Relaxed structures from a DFT study of Si on Ga's site at the threading edge (a-type) dislocation in GaN (P63mc)

They can include metastable forms and reference structures, such as a clean host or a free molecule. Learned potentials proposed many of the starting structures, and made any amorphous part.

The defect in the dipole's cell (Ga339N340Si, charge +1), relaxed in r2SCAN:
680
Lattice="27.1075 0 -0.0001 1.6682 27.6389 -0.0003 0 0 10.3674" pbc="T T T"
Ga 19.481 0.194 0
Ga 22.839 0.232 -0.001
Ga 16.121 0.285 0
Ga 26.236 0.38 -0.001
Ga 12.719 0.481 -0.001
Ga 9.315 0.667 -0.001
Ga 21.158 8.377 0
Ga 19.621 11.161 0.006
Ga 22.697 11.16 0.005
Ga 16.572 11.284 0
Ga 25.752 11.285 -0.001
Ga 18.12 14.003 0.012
Ga 24.2 13.995 0.011
Ga 16.74 17.018 0.004
Ga 25.578 17.002 0.003
Ga 23.865 19.731 0.004
Ga 18.449 19.752 0.006
Ga 26.874 19.941 0.002
Ga 15.439 19.964 0.003
Ga 2.874 20.087 -0.001
Ga 12.341 20.104 0
Ga 21.128 22.331 0.046
Ga 24.72 22.53 0.006
Ga 17.565 22.564 0.007
Ga 28.113 22.722 -0.001
Ga 14.192 22.765 0
Ga 19.436 25.134 0.006
Ga 22.846 25.109 0.006
Ga 16.011 25.343 0.002
Ga 26.278 25.281 0.002
Ga 2.575 25.458 -0.001
Ga 12.623 25.532 -0.001
Ga 21.164 19.202 0.136
N 18.027 8.432 1.948
N 21.158 8.386 1.948
N 24.294 8.437 1.947
N 14.931 8.564 1.945
N 27.401 8.575 1.943
N 3.316 8.8 1.933
N 11.914 8.778 1.936
N 6.133 9.196 1.883
N 9.095 9.175 1.886
N 19.628 11.184 1.945
N 22.691 11.183 1.944
N 16.586 11.307 1.941
N 25.738 11.306 1.94
N 1.623 11.538 1.936
N 13.598 11.531 1.938
N 4.559 11.831 1.919
N 10.667 11.818 1.921
N 7.617 11.944 1.914
N 21.158 13.933 1.903
N 18.144 14.031 1.943
N 24.176 14.021 1.941
N 15.177 14.288 1.939
N 27.146 14.283 1.938
N 3.018 14.526 1.932
N 12.202 14.524 1.933
N 6.07 14.661 1.929
N 9.158 14.66 1.929
N 19.683 16.702 1.89
N 22.635 16.686 1.888
N 16.759 17.036 1.944
N 25.56 17.018 1.942
N 1.45 17.244 1.939
N 13.765 17.254 1.94
N 4.511 17.385 1.938
N 7.613 17.434 1.937
N 10.712 17.391 1.938
N 21.165 19.464 1.933
N 23.894 19.747 1.933
N 18.423 19.77 1.936
N 26.89 19.949 1.94
N 15.424 19.975 1.943
N 2.88 20.087 1.943
N 12.336 20.107 1.945
N 6.031 20.166 1.944
N 9.193 20.174 1.945
N 19.482 0.17 1.967
N 22.835 0.203 1.966
N 16.126 0.256 1.968
N 26.232 0.344 1.963
N 12.725 0.448 1.967
N 2.535 0.519 1.963
N 9.318 0.643 1.97
N 5.941 0.67 1.969
N 17.841 2.919 1.961
N 21.153 2.891 1.96
N 24.482 2.949 1.96
N 14.501 3.034 1.963
N 0.748 3.085 1.96
N 11.098 3.233 1.967
N 4.168 3.272 1.966
N 7.635 3.445 1.98
N 19.528 5.628 1.956
N 22.786 5.635 1.955
N 16.266 5.7 1.957
N 26.066 5.719 1.956
N 12.964 5.848 1.961
N 2.285 5.878 1.959
N 9.561 6.121 1.972
N 5.702 6.151 1.97
N 21.133 22.309 2.004
N 17.568 22.535 1.971
N 24.719 22.499 1.969
N 14.19 22.745 1.96
N 28.115 22.697 1.957
N 4.327 22.833 1.955
N 7.614 22.892 1.955
N 10.891 22.864 1.956
N 19.442 25.107 1.977
N 22.843 25.081 1.976
N 26.274 25.245 1.966
N 16.017 25.31 1.968
N 2.571 25.425 1.961
N 12.627 25.506 1.964
N 5.942 25.563 1.961
N 9.282 25.596 1.963
Ga 19.491 2.022 2.591
Ga 16.149 2.108 2.591
Ga 22.827 2.051 2.59
Ga 26.197 2.182 2.591
Ga 12.762 2.296 2.593
Ga 2.494 2.359 2.593
Ga 5.927 2.53 2.596
Ga 9.336 2.505 2.597
Ga 21.158 4.732 2.59
Ga 17.879 4.761 2.59
Ga 24.445 4.788 2.589
Ga 0.661 4.919 2.589
Ga 14.579 4.875 2.59
Ga 4.056 5.11 2.593
Ga 11.204 5.074 2.594
Ga 7.644 5.311 2.633
Ga 16.43 7.536 2.592
Ga 19.577 7.465 2.592
Ga 22.743 7.471 2.592
Ga 25.898 7.554 2.591
Ga 1.901 7.698 2.59
Ga 13.33 7.675 2.592
Ga 4.911 7.911 2.589
Ga 10.318 7.888 2.591
Ga 21.159 10.212 2.594
Ga 18.067 10.262 2.595
Ga 24.254 10.265 2.594
Ga 15.017 10.401 2.591
Ga 27.311 10.41 2.59
Ga 3.197 10.638 2.584
Ga 12.028 10.621 2.585
Ga 6.113 10.984 2.582
Ga 9.113 10.969 2.583
Ga 19.626 13 2.591
Ga 22.69 12.998 2.591
Ga 16.582 13.135 2.591
Ga 25.741 13.132 2.59
Ga 1.61 13.379 2.585
Ga 13.61 13.375 2.586
Ga 4.58 13.642 2.585
Ga 10.643 13.632 2.586
Ga 7.614 13.743 2.585
Ga 21.155 15.721 2.578
Ga 18.129 15.85 2.585
Ga 24.189 15.836 2.584
Ga 15.185 16.132 2.589
Ga 27.137 16.124 2.588
Ga 3.022 16.353 2.587
Ga 12.197 16.352 2.588
Ga 6.074 16.48 2.587
Ga 9.151 16.479 2.587
Ga 19.704 18.51 2.569
Ga 22.614 18.489 2.567
Ga 16.848 18.887 2.591
Ga 25.467 18.865 2.59
Ga 1.375 19.08 2.589
Ga 13.837 19.092 2.59
Ga 4.477 19.215 2.587
Ga 10.745 19.221 2.588
Ga 7.613 19.263 2.587
Ga 19.215 21.495 2.581
Ga 23.068 21.462 2.58
Ga 15.801 21.783 2.583
Ga 26.495 21.752 2.581
Ga 2.71 21.912 2.584
Ga 12.502 21.935 2.586
Ga 5.986 21.997 2.586
Ga 9.242 22.006 2.586
Ga 21.138 24.183 2.592
Ga 24.603 24.333 2.589
Ga 17.678 24.374 2.59
Ga 28.023 24.525 2.588
Ga 14.274 24.582 2.589
Ga 4.287 24.667 2.588
Ga 7.617 24.73 2.588
Ga 10.932 24.702 2.589
Ga 22.83 26.946 2.591
Ga 19.458 26.973 2.591
Ga 26.233 27.086 2.591
Ga 16.055 27.158 2.591
Ga 2.535 27.26 2.591
Ga 5.933 27.408 2.59
Ga 9.291 27.445 2.591
Ga 12.653 27.355 2.591
Ga 7.608 8.457 2.713
N 21.158 4.749 4.548
N 17.883 4.777 4.549
N 24.442 4.808 4.547
N 0.653 4.943 4.548
N 16.441 7.535 4.538
N 19.58 7.469 4.54
N 22.74 7.477 4.539
N 25.887 7.556 4.536
N 1.879 7.69 4.529
N 13.351 7.663 4.532
N 4.873 7.886 4.518
N 10.353 7.861 4.521
N 7.606 8.161 4.505
N 21.159 10.211 4.536
N 18.067 10.257 4.537
N 24.253 10.262 4.536
N 15.014 10.385 4.532
N 27.314 10.396 4.53
N 3.203 10.62 4.524
N 12.021 10.601 4.527
N 6.127 10.943 4.5
N 9.098 10.925 4.502
N 19.627 12.994 4.539
N 22.688 12.993 4.538
N 16.572 13.117 4.529
N 25.75 13.115 4.527
N 1.621 13.359 4.528
N 13.599 13.352 4.529
N 4.593 13.619 4.518
N 10.63 13.608 4.52
N 7.614 13.722 4.514
N 21.155 15.701 4.503
N 18.119 15.824 4.527
N 24.198 15.812 4.525
N 15.183 16.11 4.534
N 27.139 16.103 4.532
N 3.028 16.336 4.529
N 12.191 16.334 4.53
N 6.077 16.467 4.527
N 9.148 16.466 4.527
N 19.674 18.446 4.492
N 22.641 18.426 4.489
N 25.453 18.84 4.53
N 16.861 18.861 4.533
N 1.367 19.066 4.536
N 13.845 19.076 4.538
N 4.474 19.209 4.536
N 10.748 19.213 4.537
N 7.614 19.259 4.536
N 2.703 21.922 4.548
N 12.509 21.941 4.549
N 5.984 22.007 4.546
N 9.245 22.014 4.546
N 19.491 2.042 4.555
N 16.149 2.131 4.556
N 22.828 2.076 4.554
N 26.197 2.214 4.552
N 12.761 2.325 4.559
N 2.494 2.393 4.556
N 9.333 2.529 4.567
N 5.928 2.555 4.566
N 14.586 4.894 4.551
N 4.049 5.137 4.557
N 11.209 5.099 4.559
N 7.64 5.324 4.592
N 19.217 21.504 4.57
N 23.065 21.475 4.568
N 15.812 21.788 4.556
N 26.484 21.76 4.554
N 21.138 24.187 4.575
N 17.678 24.399 4.562
N 24.601 24.361 4.56
N 14.275 24.604 4.556
N 28.02 24.554 4.553
N 4.287 24.691 4.552
N 7.618 24.75 4.551
N 10.933 24.721 4.553
N 19.457 26.992 4.563
N 22.83 26.966 4.562
N 26.234 27.118 4.556
N 16.052 27.187 4.559
N 2.536 27.295 4.554
N 5.935 27.436 4.557
N 12.65 27.381 4.559
N 9.291 27.469 4.558
Ga 19.481 0.194 5.184
Ga 22.839 0.232 5.183
Ga 16.121 0.285 5.184
Ga 26.236 0.38 5.183
Ga 12.719 0.481 5.183
Ga 2.538 0.554 5.182
Ga 5.942 0.694 5.182
Ga 9.315 0.667 5.183
Ga 17.84 2.938 5.181
Ga 21.155 2.91 5.181
Ga 24.484 2.974 5.18
Ga 0.749 3.116 5.179
Ga 14.499 3.059 5.18
Ga 4.169 3.307 5.179
Ga 11.095 3.265 5.18
Ga 7.634 3.456 5.181
Ga 19.53 5.634 5.179
Ga 22.786 5.643 5.179
Ga 16.27 5.706 5.177
Ga 26.063 5.729 5.176
Ga 2.28 5.889 5.17
Ga 12.969 5.856 5.172
Ga 9.557 6.144 5.168
Ga 5.705 6.179 5.167
Ga 18.027 8.42 5.183
Ga 21.158 8.377 5.183
Ga 24.295 8.427 5.181
Ga 14.932 8.546 5.181
Ga 27.4 8.559 5.18
Ga 3.309 8.777 5.176
Ga 11.919 8.753 5.178
Ga 6.163 9.139 5.154
Ga 9.061 9.117 5.156
Ga 19.623 11.163 5.183
Ga 22.695 11.163 5.183
Ga 16.572 11.284 5.183
Ga 25.752 11.285 5.182
Ga 1.637 11.514 5.177
Ga 13.584 11.505 5.178
Ga 4.58 11.802 5.171
Ga 10.645 11.788 5.172
Ga 7.616 11.918 5.169
Ga 21.158 13.918 5.187
Ga 18.121 14.004 5.179
Ga 24.199 13.995 5.179
Ga 15.155 14.263 5.18
Ga 27.168 14.259 5.179
Ga 3.038 14.504 5.178
Ga 12.182 14.5 5.178
Ga 6.078 14.646 5.176
Ga 9.149 14.644 5.176
Ga 22.65 16.648 5.186
Ga 19.668 16.661 5.187
Ga 16.744 17.02 5.178
Ga 25.574 17.004 5.177
Ga 1.462 17.228 5.181
Ga 13.753 17.236 5.182
Ga 4.517 17.375 5.18
Ga 7.613 17.427 5.18
Ga 10.705 17.379 5.181
Ga 18.45 19.748 5.186
Ga 23.865 19.726 5.184
Ga 26.874 19.942 5.185
Ga 15.438 19.965 5.186
Ga 2.875 20.087 5.182
Ga 12.341 20.104 5.183
Ga 6.03 20.169 5.181
Ga 9.195 20.175 5.181
Ga 21.128 22.328 5.229
Ga 24.719 22.528 5.187
Ga 17.566 22.562 5.189
Ga 28.113 22.722 5.182
Ga 14.192 22.765 5.183
Ga 4.327 22.853 5.181
Ga 7.614 22.909 5.181
Ga 10.892 22.88 5.181
Ga 19.437 25.133 5.19
Ga 22.846 25.108 5.19
Ga 16.011 25.343 5.186
Ga 26.278 25.281 5.186
Ga 2.575 25.458 5.183
Ga 12.624 25.532 5.183
Ga 5.945 25.589 5.182
Ga 9.281 25.619 5.182
Ga 21.164 19.197 5.289
N 22.834 0.202 7.15
N 26.231 0.343 7.146
N 2.535 0.519 7.147
N 17.842 2.919 7.145
N 21.153 2.892 7.144
N 24.481 2.95 7.144
N 14.502 3.034 7.147
N 0.747 3.086 7.144
N 4.168 3.272 7.15
N 19.529 5.631 7.14
N 22.786 5.638 7.139
N 16.268 5.703 7.141
N 26.064 5.722 7.14
N 12.965 5.849 7.145
N 2.284 5.878 7.143
N 18.032 8.441 7.132
N 21.158 8.395 7.132
N 24.29 8.446 7.131
N 14.932 8.565 7.129
N 27.4 8.576 7.127
N 3.315 8.8 7.117
N 11.914 8.779 7.12
N 6.133 9.197 7.067
N 9.096 9.176 7.07
N 19.64 11.211 7.126
N 22.678 11.21 7.125
N 16.589 11.309 7.124
N 25.735 11.308 7.123
N 1.621 11.539 7.12
N 13.6 11.532 7.122
N 4.558 11.832 7.103
N 10.668 11.819 7.104
N 7.617 11.944 7.098
N 18.143 14.03 7.114
N 24.176 14.02 7.112
N 15.182 14.29 7.123
N 27.142 14.285 7.122
N 3.016 14.527 7.116
N 12.204 14.524 7.117
N 6.07 14.662 7.113
N 9.159 14.661 7.113
N 16.795 17.033 7.123
N 25.524 17.015 7.121
N 1.438 17.244 7.123
N 13.777 17.254 7.124
N 4.506 17.385 7.122
N 7.613 17.434 7.122
N 10.716 17.39 7.123
N 21.164 19.441 7.086
N 23.886 19.73 7.115
N 18.43 19.752 7.118
N 26.884 19.946 7.124
N 15.429 19.971 7.127
N 2.878 20.086 7.127
N 12.338 20.106 7.129
N 6.03 20.166 7.128
N 9.194 20.173 7.129
N 14.191 22.743 7.144
N 28.114 22.695 7.141
N 4.327 22.832 7.138
N 7.614 22.892 7.138
N 10.892 22.863 7.14
N 26.272 25.243 7.149
N 2.571 25.424 7.144
N 12.628 25.506 7.148
N 5.942 25.563 7.145
N 9.282 25.596 7.146
N 19.482 0.169 7.151
N 16.127 0.255 7.151
N 12.726 0.447 7.15
N 9.318 0.643 7.154
N 5.941 0.67 7.153
N 11.099 3.233 7.151
N 7.635 3.445 7.164
N 9.561 6.121 7.156
N 5.702 6.151 7.154
N 21.157 14.078 7.167
N 19.781 16.621 7.157
N 22.538 16.608 7.155
N 21.134 22.301 7.188
N 17.57 22.528 7.154
N 24.718 22.492 7.152
N 19.443 25.104 7.161
N 22.842 25.079 7.16
N 16.019 25.308 7.151
Ga 19.491 2.022 7.775
Ga 16.15 2.107 7.775
Ga 22.827 2.051 7.774
Ga 26.197 2.182 7.775
Ga 12.762 2.296 7.777
Ga 2.494 2.359 7.777
Ga 5.926 2.53 7.78
Ga 9.336 2.505 7.78
Ga 21.158 4.733 7.774
Ga 17.88 4.762 7.774
Ga 24.445 4.789 7.773
Ga 0.66 4.92 7.773
Ga 14.58 4.876 7.773
Ga 4.056 5.11 7.777
Ga 11.204 5.075 7.778
Ga 7.645 5.311 7.817
Ga 16.433 7.541 7.776
Ga 19.578 7.468 7.777
Ga 22.741 7.474 7.776
Ga 25.895 7.558 7.774
Ga 1.9 7.699 7.774
Ga 13.331 7.675 7.775
Ga 4.91 7.911 7.772
Ga 10.319 7.888 7.774
Ga 21.159 10.22 7.781
Ga 18.074 10.273 7.777
Ga 24.247 10.276 7.776
Ga 15.019 10.402 7.775
Ga 27.309 10.411 7.774
Ga 3.196 10.639 7.768
Ga 12.03 10.622 7.769
Ga 6.113 10.985 7.766
Ga 9.113 10.97 7.767
Ga 19.616 13.018 7.784
Ga 22.7 13.016 7.784
Ga 16.582 13.134 7.775
Ga 25.741 13.131 7.774
Ga 1.607 13.381 7.769
Ga 13.612 13.376 7.77
Ga 4.579 13.643 7.769
Ga 10.645 13.633 7.77
Ga 7.614 13.743 7.768
Si 21.157 15.736 7.759
Ga 18.131 15.829 7.782
Ga 24.187 15.817 7.782
Ga 15.2 16.134 7.77
Ga 27.122 16.126 7.769
Ga 3.015 16.353 7.77
Ga 12.204 16.353 7.771
Ga 6.073 16.48 7.77
Ga 9.153 16.48 7.771
Ga 19.718 18.514 7.763
Ga 22.599 18.494 7.761
Ga 16.852 18.884 7.779
Ga 25.462 18.863 7.778
Ga 1.372 19.08 7.773
Ga 13.839 19.093 7.775
Ga 4.475 19.215 7.771
Ga 10.747 19.221 7.772
Ga 7.613 19.263 7.771
Ga 19.214 21.494 7.765
Ga 23.07 21.462 7.764
Ga 26.496 21.75 7.766
Ga 15.801 21.781 7.768
Ga 2.709 21.911 7.768
Ga 12.502 21.934 7.77
Ga 5.986 21.997 7.769
Ga 9.242 22.005 7.77
Ga 21.139 24.179 7.775
Ga 24.602 24.33 7.772
Ga 17.679 24.371 7.773
Ga 28.022 24.524 7.772
Ga 14.275 24.58 7.773
Ga 4.287 24.667 7.772
Ga 7.617 24.73 7.772
Ga 10.932 24.702 7.773
Ga 22.83 26.945 7.775
Ga 19.458 26.971 7.775
Ga 26.232 27.085 7.774
Ga 16.055 27.157 7.775
Ga 2.535 27.26 7.774
Ga 5.932 27.408 7.774
Ga 9.291 27.445 7.775
Ga 12.653 27.354 7.775
Ga 7.608 8.457 7.896
N 21.155 15.705 9.53
N 19.491 2.042 9.739
N 16.149 2.131 9.739
N 22.828 2.076 9.737
N 26.197 2.214 9.736
N 12.76 2.325 9.742
N 2.494 2.393 9.74
N 21.158 4.749 9.731
N 17.883 4.777 9.732
N 24.442 4.808 9.73
N 0.653 4.943 9.731
N 14.586 4.894 9.734
N 4.049 5.137 9.74
N 11.209 5.099 9.742
N 16.441 7.535 9.721
N 19.58 7.47 9.723
N 22.739 7.477 9.723
N 25.887 7.556 9.719
N 1.879 7.69 9.713
N 13.351 7.664 9.715
N 4.873 7.886 9.701
N 10.353 7.861 9.704
N 7.606 8.161 9.689
N 21.159 10.213 9.721
N 18.068 10.257 9.717
N 24.253 10.262 9.716
N 15.014 10.385 9.715
N 27.314 10.396 9.714
N 3.203 10.62 9.708
N 12.021 10.601 9.71
N 6.127 10.943 9.683
N 9.098 10.925 9.686
N 19.615 12.99 9.711
N 22.7 12.989 9.711
N 16.574 13.118 9.714
N 25.749 13.116 9.712
N 1.621 13.359 9.711
N 13.599 13.353 9.713
N 4.593 13.62 9.702
N 10.63 13.608 9.703
N 7.614 13.722 9.698
N 18.113 15.818 9.707
N 24.205 15.806 9.705
N 15.185 16.11 9.714
N 27.137 16.104 9.712
N 3.028 16.335 9.712
N 12.192 16.333 9.713
N 6.077 16.467 9.71
N 9.148 16.466 9.71
N 22.631 18.444 9.665
N 19.685 18.464 9.668
N 25.451 18.838 9.716
N 16.863 18.858 9.719
N 1.366 19.065 9.72
N 13.846 19.076 9.722
N 4.474 19.209 9.72
N 10.749 19.213 9.72
N 7.614 19.259 9.719
N 15.812 21.787 9.74
N 26.484 21.759 9.738
N 2.703 21.922 9.732
N 12.509 21.941 9.733
N 5.984 22.007 9.729
N 9.245 22.014 9.73
N 17.678 24.4 9.744
N 24.602 24.362 9.743
N 14.275 24.604 9.739
N 28.02 24.554 9.737
N 4.287 24.691 9.735
N 7.618 24.75 9.735
N 10.933 24.721 9.736
N 19.457 26.992 9.746
N 22.83 26.966 9.745
N 26.234 27.119 9.739
N 16.052 27.188 9.742
N 2.536 27.295 9.738
N 5.935 27.436 9.74
N 12.65 27.381 9.742
N 9.291 27.469 9.742
N 9.333 2.529 9.751
N 5.928 2.555 9.75
N 7.64 5.324 9.775
N 19.215 21.508 9.752
N 23.067 21.478 9.751
N 21.138 24.189 9.757
Ga 6.163 9.139 10.338
Ga 9.061 9.117 10.34
Ga 21.158 13.9 10.345
Ga 19.659 16.676 10.343
Ga 22.658 16.661 10.343
Ga 2.539 0.554 10.366
Ga 5.942 0.694 10.366
Ga 17.84 2.938 10.365
Ga 21.155 2.91 10.365
Ga 24.484 2.974 10.363
Ga 0.749 3.116 10.363
Ga 14.499 3.059 10.364
Ga 4.169 3.307 10.363
Ga 11.095 3.265 10.364
Ga 7.634 3.456 10.365
Ga 19.53 5.634 10.363
Ga 22.786 5.643 10.362
Ga 16.27 5.706 10.361
Ga 26.063 5.729 10.359
Ga 2.28 5.889 10.354
Ga 12.969 5.856 10.356
Ga 9.557 6.144 10.352
Ga 5.705 6.179 10.351
Ga 18.026 8.42 10.366
Ga 24.296 8.426 10.365
Ga 14.932 8.546 10.365
Ga 27.4 8.559 10.363
Ga 3.309 8.777 10.36
Ga 11.919 8.753 10.362
Ga 1.637 11.514 10.36
Ga 13.584 11.505 10.361
Ga 4.58 11.802 10.355
Ga 10.645 11.788 10.356
Ga 7.616 11.918 10.353
Ga 15.155 14.263 10.363
Ga 27.168 14.26 10.363
Ga 3.038 14.504 10.361
Ga 12.182 14.5 10.362
Ga 6.078 14.646 10.36
Ga 9.149 14.644 10.36
Ga 1.462 17.228 10.365
Ga 13.753 17.236 10.366
Ga 4.517 17.375 10.364
Ga 7.613 17.427 10.363
Ga 10.705 17.379 10.364
Ga 6.03 20.169 10.365
Ga 9.195 20.175 10.365
Ga 4.327 22.853 10.365
Ga 7.614 22.909 10.364
Ga 10.892 22.88 10.365
Ga 5.945 25.589 10.365
Ga 9.281 25.618 10.366
